Relaxed structures: R-3m NaHF2(01-12) on Ia-3 Sc2O3(110)

4 cells of NaHF2(01-12) on 1 of Sc2O3(110), with [4-3-11] along [1-1-1]; the film is strained by +3.6% and −0.9% in the plane and −0.6% along its normal. The learned potential PET-MAD placed the film on the substrate, for up to three pairs of terminations. DFT then relaxed up to 6 Å on each side of the interface, with the rest of the substrate held and the rest of the film rigid, and the same atoms of each slab alone.

The interface (56 F, 28 H, 28 Na, 72 O and 48 Sc atoms), relaxed in r2SCAN+rVV10:
232
Lattice="8.5228 0 0 -2.8409 8.0354 0 0 0 51.2" pbc="T T F"
O 5.066 3.939 6.58
O 7.678 1.97 6.661
O 3.161 1.71 6.813
Sc 1.154 2.233 6.834
O 2.603 6.439 6.795
Sc 7.046 3.997 7.003
Sc 1.405 8.003 7.016
O 0.702 4.106 7.142
Sc 4.493 5.791 7.168
O -1.932 6.009 7.163
Sc 4.391 2.844 8.173
O 0.416 7.025 8.408
O 5.226 0.878 8.466
O 0.933 1.186 8.489
Sc 1.641 5.304 8.483
Sc 7.297 1.265 8.566
O 3.645 4.728 8.712
O 4.749 7.262 8.726
O 6.461 3.25 8.77
Sc -1.66 7.117 8.816
O 3.503 2.229 10.047
O 0.826 4.019 9.973
Sc 4.036 0.143 10.11
Sc 1.421 2.01 10.347
O 6.346 5.679 10.256
Sc 4.25 6.023 10.331
O 2.167 6.352 10.371
O 7.85 1.783 10.572
Sc -1.213 3.865 10.57
O -0.802 8.019 10.642
Sc 1.623 4.879 11.794
O 4.864 0.724 11.884
O 4.864 7.308 11.878
Sc 4.059 2.727 12.042
O 3.78 4.787 11.952
Sc -1.623 6.744 12.042
O 6.095 3.15 12.132
O 1.902 2.818 12.2
O -0.413 5.013 12.206
Sc 6.9 1.148 12.29
O 1.902 5.987 13.533
Sc 4.059 6.17 13.534
O -0.671 7.935 13.46
O -0.413 2.155 13.708
Sc 4.261 0 13.782
Sc -1.421 4.018 13.782
O 6.095 5.88 13.856
Sc 1.623 1.865 14.03
O 3.78 2.048 14.03
O 6.353 0.101 14.104
Sc -1.218 6.888 15.273
O 6.095 3.023 15.358
O -0.413 4.885 15.432
O 3.78 5.217 15.363
Sc 7.305 1.291 15.522
Sc 1.623 5.309 15.522
O 1.902 3.248 15.611
O 0.818 0.727 15.685
O 0.818 7.311 15.68
Sc 4.059 3.157 15.77
O 3.659 8.032 16.939
Sc 6.9 4.161 17.013
O -2.17 6.255 17.013
O 3.512 1.679 17.188
Sc 1.421 2.009 17.261
O -0.671 2.338 17.335
Sc 4.261 6.027 17.261
O 2.17 5.798 17.51
Sc 1.623 7.892 17.509
O 4.864 4.021 17.583
Sc 7.305 0.861 18.753
O 2.023 3.291 18.837
O -0.818 4.742 18.843
O 0.939 0.77 18.911
Sc 4.059 2.727 19.001
Sc -1.623 6.744 19.001
O 0.413 7.168 19.091
O 5.269 0.995 19.165
Sc 1.218 5.165 19.249
O 4.743 6.836 19.159
O 5.01 3.917 20.419
O 7.584 1.969 20.492
Sc 1.218 2.152 20.492
Sc 4.261 0 20.741
Sc -1.421 4.018 20.741
O 2.428 6.173 20.667
O 3.254 1.862 20.814
Sc 4.464 5.883 20.989
O -1.902 6.066 20.989
O 0.671 4.119 21.063
Sc 4.469 2.873 22.227
O 0.95 1.182 22.3
O 0.403 7.045 22.314
O 5.269 0.859 22.402
Sc 7.306 1.281 22.437
Sc 1.628 5.31 22.47
O 4.734 7.268 22.544
O 6.507 3.291 22.619
O 3.646 4.744 22.623
Sc -1.646 7.182 22.677
O 3.5 2.198 23.932
O 0.834 3.981 23.891
Sc 4.045 0.122 23.983
O 6.317 5.7 24.088
Sc 1.426 2.002 24.235
Sc 4.209 6.013 24.264
O 2.138 6.357 24.286
O 7.864 1.723 24.406
Sc -1.237 3.877 24.474
O -0.826 8.021 24.566
O 3.683 4.698 25.665
Sc 1.595 4.774 25.654
O 6.096 3.029 25.836
Sc -1.653 6.713 25.773
O 4.785 0.697 25.88
Sc 6.751 1.056 25.935
Sc 4.043 2.752 25.858
O 4.886 7.259 25.886
O 1.909 2.743 26.106
O -0.433 5.131 26.056
F 1.804 5.541 27.686
F -1.14 7.583 27.692
F 7.499 1.504 27.843
Na 4.047 5.691 27.773
Na 6.894 3.771 27.902
Na 1.168 7.683 27.937
F 4.497 3.412 28.014
Na 1.225 1.782 28.083
H 1.107 4.676 28.318
H -1.756 6.685 28.325
H 6.855 0.538 28.448
H 3.942 2.54 28.499
F 6.201 5.869 28.65
F 3.422 7.793 28.721
F 3.369 1.629 28.777
F 0.551 3.925 28.763
F 6.58 3.273 30.305
F 3.712 5.287 30.312
F 0.887 7.246 30.299
F 0.865 1.28 30.355
H 0.273 0.43 30.808
H 5.991 2.439 30.769
H 3.141 4.45 30.768
H 0.282 6.433 30.781
Na 3.111 1.369 30.927
Na 0.276 3.431 30.912
Na 5.927 5.403 30.872
Na 3.095 7.404 30.903
F 5.394 1.582 31.274
F 2.545 3.584 31.281
F -0.342 5.611 31.295
F 5.363 7.606 31.279
F 2.949 1.201 33.127
F 0.108 3.21 33.127
F 5.79 5.218 33.127
F 2.949 7.227 33.127
H 2.364 0.329 33.557
Na 5.206 1.333 33.559
H -0.477 2.338 33.557
Na 2.365 3.341 33.559
H 5.205 4.347 33.557
Na -0.475 5.35 33.559
H 2.364 6.356 33.557
Na 5.206 7.359 33.559
F 7.465 1.464 33.99
F 4.625 3.473 33.99
F 1.784 5.482 33.99
F -1.057 7.49 33.99
F 5.019 1.115 35.788
F 2.178 3.124 35.788
F -0.663 5.133 35.788
F 5.019 7.141 35.788
H 4.434 0.243 36.219
Na 7.276 1.247 36.22
H 1.593 2.252 36.219
Na 4.435 3.256 36.22
H -1.248 4.261 36.219
Na 1.595 5.264 36.22
H 4.434 6.27 36.219
Na -1.247 7.273 36.22
F 1.013 1.378 36.652
F 6.695 3.387 36.652
F 3.854 5.396 36.652
F 1.013 7.405 36.652
F 7.089 1.029 38.45
F 4.248 3.038 38.45
F 1.407 5.047 38.45
F -1.434 7.056 38.45
H 6.504 0.157 38.881
Na 0.823 1.161 38.882
H 3.663 2.166 38.881
Na 6.505 3.17 38.882
H 0.822 4.175 38.881
Na 3.664 5.179 38.882
H -2.019 6.184 38.881
Na 0.824 7.187 38.882
F 3.083 1.292 39.314
F 0.242 3.301 39.314
F 5.924 5.31 39.314
F 3.083 7.319 39.314
F 0.676 0.925 41.131
F 6.358 2.934 41.131
F 3.517 4.943 41.131
F 0.676 6.952 41.131
H 0.065 0.063 41.54
H 5.747 2.072 41.54
H 2.906 4.081 41.54
H 0.065 6.09 41.54
Na 2.907 1.064 41.588
Na 0.066 3.073 41.588
Na 5.748 5.082 41.588
Na 2.907 7.091 41.588
F 5.145 1.215 41.962
F 2.304 3.223 41.962
F -0.537 5.232 41.962
F 5.145 7.241 41.962
F 2.799 0.911 43.886
F -0.042 2.92 43.886
F 5.64 4.928 43.886
F 2.799 6.937 43.886
Na 5.045 1.071 44.208
Na 2.204 3.08 44.208
Na -0.637 5.088 44.208
Na 5.045 7.097 44.208
H -0.687 2.007 44.278
H 4.995 4.016 44.278
H 2.154 6.025 44.278
H -0.687 8.034 44.278
F 7.242 1.163 44.615
F 4.401 3.172 44.615
F 1.56 5.181 44.615
F -1.281 7.189 44.615

The strained slab of R-3m NaHF2(01-12) alone (56 F, 28 H and 28 Na atoms), relaxed in r2SCAN+rVV10:
112
Lattice="8.5228 0 0 -2.8409 8.0354 0 0 0 30.24" pbc="T T F"
F 7.343 1.361 6.72
F 4.503 3.369 6.719
F 1.662 5.378 6.719
F -1.18 7.387 6.719
H 6.752 0.523 7.063
Na 1.021 1.459 7.144
H 3.911 2.532 7.062
Na 6.703 3.468 7.144
H 1.07 4.541 7.062
Na 3.862 5.477 7.144
H -1.771 6.55 7.062
Na 1.021 7.486 7.144
F 3.26 1.611 7.463
F 0.419 3.621 7.463
F 6.101 5.629 7.463
F 3.26 7.638 7.463
F 0.914 1.306 9.38
F 6.596 3.315 9.38
F 3.755 5.324 9.38
F 0.914 7.333 9.379
H 0.305 0.444 9.8
Na 3.151 1.455 9.759
H 5.987 2.454 9.8
Na 0.31 3.464 9.759
H 3.146 4.462 9.8
Na 5.992 5.473 9.759
H 0.305 6.471 9.8
Na 3.151 7.481 9.758
F 5.38 1.592 10.207
F 2.539 3.601 10.207
F -0.302 5.61 10.207
F 5.38 7.619 10.207
F 2.977 1.231 12.028
F 0.136 3.24 12.028
F 5.818 5.249 12.028
F 2.977 7.258 12.028
H 2.393 0.359 12.459
Na 5.235 1.363 12.46
H -0.448 2.368 12.459
Na 2.394 3.372 12.46
H 5.233 4.377 12.459
Na -0.447 5.381 12.46
H 2.393 6.386 12.459
Na 5.235 7.39 12.46
F 7.494 1.494 12.892
F 4.653 3.503 12.892
F 1.812 5.512 12.892
F -1.029 7.521 12.892
F 5.047 1.145 14.69
F 2.206 3.154 14.69
F -0.635 5.163 14.69
F 5.047 7.172 14.69
H 4.463 0.274 15.121
Na 7.305 1.277 15.122
H 1.622 2.282 15.121
Na 4.464 3.286 15.122
H -1.219 4.291 15.121
Na 1.623 5.295 15.122
H 4.463 6.3 15.121
Na -1.218 7.304 15.122
F 1.041 1.409 15.554
F 6.723 3.417 15.554
F 3.882 5.426 15.554
F 1.041 7.435 15.554
F 7.117 1.059 17.352
F 4.276 3.068 17.352
F 1.435 5.077 17.352
F -1.406 7.086 17.352
H 6.532 0.188 17.783
Na 0.852 1.191 17.784
H 3.692 2.196 17.783
Na 6.534 3.2 17.784
H 0.851 4.205 17.783
Na 3.693 5.209 17.784
H -1.99 6.214 17.783
Na 0.852 7.218 17.784
F 3.111 1.323 18.215
F 0.27 3.331 18.215
F 5.952 5.34 18.215
F 3.111 7.349 18.215
F 0.705 0.955 20.033
F 6.387 2.964 20.033
F 3.546 4.973 20.033
F 0.705 6.982 20.033
H 0.093 0.093 20.442
H 5.775 2.102 20.442
H 2.934 4.111 20.442
H 0.093 6.12 20.442
Na 2.935 1.095 20.49
Na 0.094 3.103 20.49
Na 5.776 5.112 20.49
Na 2.935 7.121 20.49
F 5.174 1.245 20.864
F 2.333 3.254 20.864
F -0.508 5.263 20.864
F 5.174 7.272 20.864
F 2.827 0.941 22.787
F -0.014 2.95 22.787
F 5.668 4.959 22.787
F 2.827 6.968 22.787
Na 5.074 1.101 23.109
Na 2.233 3.11 23.109
Na -0.608 5.119 23.109
Na 5.074 7.128 23.109
H 2.182 0.029 23.179
H -0.659 2.038 23.179
H 5.023 4.047 23.179
H 2.182 6.056 23.179
F 7.27 1.193 23.517
F 4.429 3.202 23.517
F 1.588 5.211 23.517
F -1.253 7.22 23.517

The interface (56 F, 28 H, 28 Na, 72 O and 48 Sc atoms), relaxed in r2SCAN+rVV10:
232
Lattice="8.5228 0 0 -2.8409 8.0354 0 0 0 51.2" pbc="T T F"
O 0.885 1.275 6.639
O 0.315 6.831 6.633
O 5.252 0.991 6.723
Sc 4.626 2.942 6.755
O 3.568 4.7 6.796
Sc 7.327 1.28 6.939
Sc 1.642 5.369 6.916
O 6.525 3.292 6.952
O 4.826 7.355 6.995
Sc -1.615 7.319 7.083
Sc 4.08 0.155 8.137
O 0.819 4.048 8.119
O 3.53 2.274 8.277
Sc 1.431 2.044 8.442
O 6.374 5.714 8.427
Sc 4.32 6.022 8.377
O 2.201 6.366 8.545
Sc -1.215 3.912 8.738
O 2.016 0.049 8.797
O -0.637 1.825 8.807
O 4.854 0.717 10.039
Sc 1.647 4.875 10.009
O 3.778 4.79 10.126
O 4.861 7.302 10.056
Sc -1.639 6.75 10.227
Sc 4.061 2.735 10.252
O 6.09 3.157 10.31
O 1.902 2.85 10.385
O -0.4 5.02 10.385
Sc 6.887 1.134 10.477
O -0.671 7.935 11.621
O 1.902 5.987 11.695
Sc 4.059 6.17 11.695
Sc 4.261 0 11.943
O -0.413 2.155 11.87
Sc -1.421 4.018 11.943
O 6.095 5.88 12.017
Sc 1.623 1.865 12.192
O 3.78 2.048 12.192
O 6.353 0.101 12.266
Sc -1.218 6.888 13.435
O 6.095 3.023 13.52
O 3.78 5.217 13.525
O -0.413 4.885 13.593
Sc 7.305 1.291 13.683
Sc 1.623 5.309 13.683
O 0.818 0.727 13.847
O 1.902 3.248 13.773
O 0.818 7.311 13.842
Sc 4.059 3.157 13.931
O 3.659 8.032 15.101
Sc 6.9 4.161 15.175
O -2.17 6.255 15.175
O 3.512 1.679 15.349
Sc 1.421 2.009 15.423
Sc 4.261 6.027 15.423
O -0.671 2.338 15.497
O 4.864 4.021 15.745
O 2.17 5.798 15.671
Sc 1.623 7.892 15.671
Sc 7.305 0.861 16.914
O 2.023 3.291 16.999
O -0.818 4.742 17.004
O 0.939 0.77 17.073
Sc 4.059 2.727 17.163
Sc -1.623 6.744 17.163
O 5.269 0.995 17.326
O 4.743 6.836 17.321
O 0.413 7.168 17.253
Sc 1.218 5.165 17.411
O 5.01 3.917 18.58
O 7.584 1.969 18.654
Sc 1.218 2.152 18.654
O 2.428 6.173 18.829
Sc 4.261 0 18.902
Sc -1.421 4.018 18.902
O 3.254 1.862 18.976
O 0.671 4.119 19.224
Sc 4.464 5.883 19.151
O -1.902 6.066 19.151
Sc 4.464 2.87 20.394
O 0.939 1.2 20.484
O 0.413 7.04 20.478
O 5.269 0.867 20.552
Sc 7.305 1.291 20.642
Sc 1.623 5.309 20.642
O 4.743 7.266 20.732
O 6.5 3.294 20.8
O 3.659 4.745 20.806
Sc -1.623 7.174 20.89
O 0.807 4.03 22.04
Sc 4.05 0.151 22.126
O 3.508 2.234 22.11
Sc 1.419 2.01 22.344
O 6.355 5.697 22.311
Sc 4.269 6.027 22.371
O 2.176 6.369 22.442
O 7.854 1.785 22.622
Sc -1.194 3.872 22.582
O 2.014 0.003 22.705
O 4.865 0.754 23.943
Sc 1.651 4.922 23.878
O 3.775 4.797 24.001
O 4.864 7.31 23.968
Sc 4.046 2.741 24.118
O 1.913 2.839 24.204
O 6.1 3.143 24.194
Sc -1.641 6.729 24.177
O -0.408 5.005 24.276
Sc 6.935 1.142 24.439
O -0.71 7.955 25.531
O 1.904 6.019 25.576
Sc 4.037 6.22 25.573
Sc 7.08 4.008 25.669
Sc 4.295 0.001 25.769
O -0.358 2.23 25.754
Sc 1.666 1.782 25.886
O 6.02 5.712 25.874
O 6.313 0.085 26.139
O 3.702 2.098 26.071
F 3.879 5.459 27.631
F 6.614 3.522 27.74
Na -1.317 7.132 27.707
Na 7.312 1.265 27.86
F 0.968 7.612 27.851
F 1.192 1.378 27.955
Na 4.374 3.255 27.998
Na 1.693 5.508 27.986
H 4.558 6.345 28.228
H -1.195 4.372 28.272
H 4.505 0.462 28.395
H 1.671 2.402 28.42
F 2.125 3.335 28.631
F -0.524 5.14 28.55
F 5.116 7.115 28.648
F 5.114 1.225 28.752
F 7.583 1.695 30.247
F 4.691 3.723 30.281
F 1.901 5.734 30.289
F -0.939 7.675 30.319
H 2.473 0.485 30.733
H -0.361 2.52 30.72
H 5.308 4.554 30.741
Na -0.328 5.561 30.818
H 2.5 6.581 30.761
Na 5.363 7.588 30.824
Na 5.35 1.589 30.88
Na 2.484 3.576 30.853
F 3.072 1.386 31.21
F 0.232 3.382 31.229
F 5.933 5.38 31.223
F 3.1 7.415 31.242
F 5.505 1.756 33.07
F 2.664 3.765 33.07
F -0.177 5.774 33.07
F 5.505 7.783 33.07
H 0.407 0.619 33.501
Na 3.247 1.624 33.502
H 6.089 2.628 33.501
Na 0.406 3.633 33.502
H 3.248 4.637 33.501
Na 6.088 5.642 33.502
H 0.407 6.646 33.501
Na 3.247 7.651 33.502
F 0.988 1.493 33.934
F 6.67 3.502 33.934
F 3.829 5.511 33.934
F 0.988 7.519 33.934
F 3.435 1.842 35.732
F 0.594 3.851 35.732
F 6.276 5.86 35.732
F 3.435 7.869 35.732
H 6.86 0.705 36.163
Na 1.177 1.71 36.164
H 4.019 2.714 36.163
Na 6.859 3.719 36.164
H 1.178 4.723 36.163
Na 4.018 5.728 36.164
H -1.662 6.731 36.163
Na 1.177 7.737 36.164
F 7.441 1.579 36.596
F 4.6 3.588 36.596
F 1.759 5.596 36.596
F -1.082 7.605 36.596
F 1.365 1.928 38.394
F 7.047 3.937 38.394
F 4.206 5.946 38.394
F 1.365 7.954 38.394
H 4.79 0.791 38.824
Na 7.63 1.796 38.825
H 1.949 2.8 38.824
Na 4.789 3.805 38.825
H -0.892 4.809 38.824
Na 1.948 5.814 38.825
H 4.79 6.817 38.824
Na -0.893 7.822 38.825
F 5.371 1.665 39.257
F 2.53 3.674 39.257
F -0.311 5.682 39.257
F 5.371 7.691 39.257
F 2.095 0.023 41.075
F 7.777 2.032 41.075
F 4.936 4.041 41.075
F 2.095 6.05 41.075
H 2.706 0.885 41.484
Na 5.547 1.893 41.532
H -0.134 2.894 41.484
Na 2.706 3.901 41.532
H 5.548 4.903 41.484
Na -0.135 5.91 41.532
H 2.706 6.912 41.484
Na 5.547 7.919 41.532
F 3.308 1.742 41.905
F 0.467 3.751 41.905
F 6.149 5.76 41.905
F 3.308 7.769 41.905
F 8.496 0.037 43.829
F 5.655 2.046 43.829
F 2.814 4.055 43.829
F -0.027 6.064 43.829
H 0.618 0.949 44.221
Na 3.408 1.886 44.151
H 6.3 2.958 44.221
Na 0.567 3.895 44.151
H 3.459 4.967 44.221
Na 6.249 5.904 44.151
H 0.618 6.976 44.221
Na 3.408 7.913 44.151
F 1.212 1.794 44.559
F 6.894 3.803 44.559
F 4.053 5.812 44.559
F 1.212 7.821 44.559
